Relaxed structures from a DFT study of one Zn atom on free-standing monolayer 1H-MoSe2 with two Se vacancies, one in each face and as close as they can be

They can include metastable forms and reference structures, such as a clean host or a free molecule. Learned potentials proposed many of the starting structures, and made any amorphous part.

A slab (Mo27Se52Zn), relaxed in r2SCAN+rVV10:
80
Lattice="14.8664 8.5831 0 -14.8664 8.5831 0 0 0 17" pbc="T T F"
Se -4.923 2.848 6.738
Se -1.598 2.817 6.731
Se 1.593 2.813 6.734
Se 4.92 2.847 6.739
Se -6.624 5.722 6.73
Se -3.305 5.71 6.727
Se -0.001 5.728 6.729
Se 3.302 5.708 6.728
Se 6.622 5.722 6.73
Se -8.333 8.59 6.736
Se -4.985 8.582 6.726
Se -1.665 8.579 6.718
Se 1.663 8.579 6.718
Se 4.982 8.581 6.726
Se 8.331 8.589 6.736
Se -6.621 11.445 6.727
Se -3.308 11.446 6.718
Se -0.001 11.431 6.709
Se 3.307 11.444 6.717
Se 6.618 11.445 6.727
Se -4.915 14.324 6.735
Se -1.624 14.328 6.72
Se 1.624 14.327 6.719
Se 4.914 14.324 6.734
Se -11.772 8.598 6.778
Se 11.768 8.598 6.776
Mo -1.378 1.024 8.427
Mo 1.37 1.02 8.43
Mo -6.597 3.811 8.386
Mo -3.277 3.807 8.393
Mo -0.002 3.828 8.405
Mo 3.273 3.804 8.394
Mo 6.594 3.811 8.386
Mo -8.29 6.678 8.386
Mo -4.965 6.672 8.38
Mo -1.658 6.679 8.381
Mo 1.656 6.679 8.382
Mo 4.962 6.67 8.381
Mo 8.288 6.678 8.386
Mo -10 9.535 8.394
Mo -6.646 9.535 8.382
Mo -3.317 9.539 8.375
Mo -0.001 9.528 8.371
Mo 3.315 9.538 8.375
Mo 6.644 9.535 8.382
Mo 9.998 9.535 8.393
Mo -4.952 12.402 8.379
Mo -1.642 12.393 8.367
Mo 1.641 12.392 8.367
Mo 4.95 12.402 8.379
Mo -3.233 15.248 8.399
Mo 3.232 15.246 8.399
Mo 0.002 15.281 8.364
Se -4.933 2.855 10.041
Se 4.931 2.854 10.042
Se -6.621 5.724 10.037
Se -3.308 5.723 10.041
Se 3.305 5.722 10.041
Se 6.619 5.724 10.038
Se -0.001 5.752 10.048
Se -11.74 8.602 10.032
Se -8.319 8.588 10.038
Se -4.979 8.585 10.031
Se -1.662 8.589 10.032
Se 1.66 8.588 10.032
Se 4.977 8.584 10.031
Se 8.317 8.588 10.038
Se 11.738 8.604 10.032
Se -6.615 11.444 10.036
Se -3.3 11.446 10.032
Se -0.001 11.43 10.024
Se 3.299 11.445 10.031
Se 6.613 11.444 10.036
Se -4.926 14.311 10.04
Se 4.925 14.31 10.04
Se -1.609 2.867 10.089
Se 1.604 2.864 10.09
Se -1.6 14.307 10.051
Se 1.601 14.305 10.052
Zn -0.013 16.977 10.291

A slab (Mo27Se52Zn), relaxed in r2SCAN+rVV10:
80
Lattice="14.8664 8.5831 0 -14.8664 8.5831 0 0 0 17" pbc="T T F"
Se -1.595 2.747 5.87
Se 1.593 2.748 5.87
Se -4.943 2.877 5.865
Se 4.941 2.877 5.865
Se -6.618 5.75 5.87
Se -3.293 5.708 5.869
Se -0.001 5.701 5.871
Se 3.29 5.708 5.869
Se 6.615 5.75 5.87
Se -9.951 5.768 5.871
Se 9.948 5.768 5.871
Se -11.712 8.625 5.87
Se -8.299 8.615 5.868
Se -4.957 8.607 5.873
Se -1.652 8.597 5.87
Se 1.649 8.597 5.87
Se 4.954 8.607 5.873
Se 8.297 8.615 5.868
Se 11.709 8.625 5.87
Se -6.601 11.474 5.87
Se -3.278 11.497 5.869
Se -0.001 11.484 5.865
Se 3.276 11.497 5.869
Se 6.598 11.474 5.87
Se -1.563 14.448 5.871
Se 1.56 14.448 5.871
Mo -1.41 0.837 7.513
Mo 1.407 0.837 7.513
Mo -6.606 3.837 7.522
Mo -3.279 3.784 7.521
Mo -0.001 3.766 7.523
Mo 3.276 3.784 7.521
Mo 6.603 3.837 7.522
Mo -11.627 6.736 7.522
Mo -8.285 6.708 7.522
Mo -4.95 6.686 7.522
Mo -1.648 6.674 7.522
Mo 1.646 6.674 7.522
Mo 4.947 6.686 7.522
Mo 8.282 6.708 7.522
Mo 11.624 6.736 7.522
Mo -9.972 9.565 7.52
Mo -6.624 9.561 7.522
Mo -3.296 9.573 7.522
Mo -0.001 9.564 7.522
Mo 3.294 9.573 7.522
Mo 6.621 9.561 7.522
Mo 9.97 9.565 7.52
Mo -4.937 12.438 7.522
Mo 4.935 12.438 7.522
Mo -1.619 12.471 7.52
Mo 1.617 12.471 7.52
Mo -0.001 15.564 7.514
Se -1.595 2.741 9.168
Se 1.593 2.741 9.168
Se -4.942 2.876 9.177
Se 4.94 2.876 9.177
Se -6.617 5.75 9.175
Se -3.292 5.706 9.175
Se -0.001 5.7 9.174
Se 3.29 5.706 9.175
Se 6.615 5.75 9.175
Se -9.952 5.769 9.174
Se 9.95 5.769 9.174
Se -11.717 8.629 9.168
Se -8.301 8.616 9.175
Se -4.957 8.607 9.172
Se -1.652 8.597 9.175
Se 1.649 8.597 9.175
Se 4.954 8.607 9.172
Se 8.299 8.616 9.175
Se 11.715 8.629 9.167
Se -6.601 11.474 9.175
Se -3.277 11.499 9.175
Se -0.001 11.485 9.177
Se 3.274 11.499 9.175
Se 6.598 11.474 9.175
Se -1.558 14.451 9.168
Se 1.556 14.451 9.168
Zn -0.002 0.024 11.135
